Relaxed structures: Im-3m Mo(110) on R-3m GeSb2Te4(0001)

7 cells of Mo(110) on 3 of GeSb2Te4(0001), with [1-10] along [1-210]; the film is strained by +0.4% and −4.3% in the plane and +1.6% along its normal. The learned potential PET-MAD placed the film on the substrate, for up to three pairs of terminations. DFT then relaxed up to 6 Å on each side of the interface, with the rest of the substrate held and the rest of the film rigid, and the same atoms of each slab alone.

The interface (Ge6Mo42Sb12Te24), relaxed in r2SCAN+rVV10:
84
Lattice="4.2598 0 0 -2.1299 11.0674 0 0 0 51.84" pbc="T T F"
Te 0.002 2.46 6.757
Te 2.132 6.149 6.757
Te 0.002 9.838 6.757
Sb 2.136 1.232 8.456
Sb 0.006 4.921 8.456
Sb 2.136 8.61 8.456
Te 0.001 0.002 10.466
Te 2.131 3.692 10.466
Te 0.001 7.381 10.466
Ge 0 2.459 12.123
Ge 2.13 6.149 12.123
Ge 0 9.838 12.123
Te 2.13 1.23 13.812
Te 0 4.919 13.812
Te 2.13 8.608 13.812
Sb 0 0 15.82
Sb 2.13 3.689 15.82
Sb 0 7.378 15.82
Te 0 2.459 17.52
Te 2.13 6.149 17.52
Te 0 9.838 17.52
Te 2.13 1.23 20.476
Te 0 4.919 20.476
Te 2.13 8.608 20.476
Sb 0 0 22.176
Sb 2.13 3.689 22.176
Sb 0 7.378 22.176
Te 0 2.459 24.184
Te 2.13 6.149 24.184
Te 0 9.838 24.184
Ge 2.13 1.23 25.873
Ge 0 4.919 25.873
Ge 2.13 8.608 25.873
Te 0.156 7.288 27.357
Te 2.115 3.72 27.544
Te 4.172 0.06 27.606
Sb 0.011 2.36 29.499
Sb -0.592 9.041 29.532
Sb 1.558 7.02 29.902
Te 2.11 1.246 31.308
Te -0.107 4.701 31.992
Te 2.058 9.374 32.134
Mo 2.069 1.475 34.081
Mo 2.056 4.636 34.072
Mo -0.074 3.014 34.19
Mo -0.069 9.353 34.172
Mo -0.069 6.237 34.25
Mo 2.067 7.753 34.281
Mo 2.072 11.01 34.288
Mo -0.064 1.467 36.447
Mo 2.064 3.046 36.379
Mo -0.067 4.619 36.38
Mo 2.064 6.17 36.443
Mo 2.068 9.367 36.435
Mo -0.062 10.947 36.429
Mo -0.063 7.815 36.453
Mo 2.067 1.46 38.696
Mo -0.067 3.038 38.666
Mo 2.067 4.617 38.657
Mo -0.063 6.197 38.694
Mo 2.067 7.78 38.698
Mo -0.065 9.361 38.677
Mo 2.07 10.947 38.685
Mo -0.063 1.455 40.953
Mo 2.067 3.036 40.953
Mo -0.063 4.617 40.953
Mo 2.067 6.198 40.953
Mo -0.063 7.779 40.953
Mo 2.067 9.36 40.953
Mo -0.063 10.941 40.953
Mo 2.068 1.452 43.209
Mo -0.062 3.033 43.209
Mo 2.068 4.614 43.209
Mo -0.062 6.195 43.209
Mo 2.068 7.776 43.209
Mo -0.062 9.357 43.209
Mo 2.068 10.938 43.209
Mo -0.063 1.454 45.401
Mo 2.067 3.035 45.401
Mo -0.063 4.616 45.401
Mo 2.067 6.197 45.401
Mo -0.063 7.778 45.401
Mo 2.067 9.359 45.401
Mo -0.063 10.94 45.401

The strained slab of Im-3m Mo(110) alone (Mo42), relaxed in r2SCAN+rVV10:
42
Lattice="4.2598 0 0 -2.1299 11.0674 0 0 0 25.6" pbc="T T F"
Mo 2.123 1.336 7.193
Mo -0.007 2.917 7.193
Mo 2.123 4.498 7.193
Mo -0.007 6.079 7.193
Mo 2.123 7.66 7.193
Mo -0.007 9.241 7.193
Mo 2.123 10.822 7.193
Mo -0.008 1.336 9.388
Mo 2.122 2.917 9.388
Mo -0.008 4.498 9.388
Mo 2.122 6.08 9.388
Mo -0.008 7.66 9.388
Mo 2.122 9.242 9.388
Mo -0.008 10.823 9.388
Mo 2.123 1.336 11.653
Mo -0.007 2.917 11.653
Mo 2.123 4.498 11.653
Mo -0.007 6.079 11.653
Mo 2.123 7.66 11.653
Mo -0.007 9.242 11.653
Mo 2.123 10.822 11.653
Mo -0.008 1.337 13.926
Mo 2.123 2.918 13.926
Mo -0.007 4.499 13.926
Mo 2.123 6.08 13.926
Mo -0.007 7.661 13.926
Mo 2.123 9.242 13.926
Mo -0.007 10.823 13.926
Mo 2.123 1.334 16.182
Mo -0.007 2.915 16.182
Mo 2.123 4.496 16.182
Mo -0.007 6.077 16.182
Mo 2.123 7.658 16.182
Mo -0.007 9.239 16.182
Mo 2.123 10.82 16.182
Mo -0.008 1.336 18.373
Mo 2.122 2.917 18.373
Mo -0.008 4.498 18.373
Mo 2.122 6.079 18.373
Mo -0.008 7.66 18.373
Mo 2.122 9.241 18.373
Mo -0.008 10.822 18.373
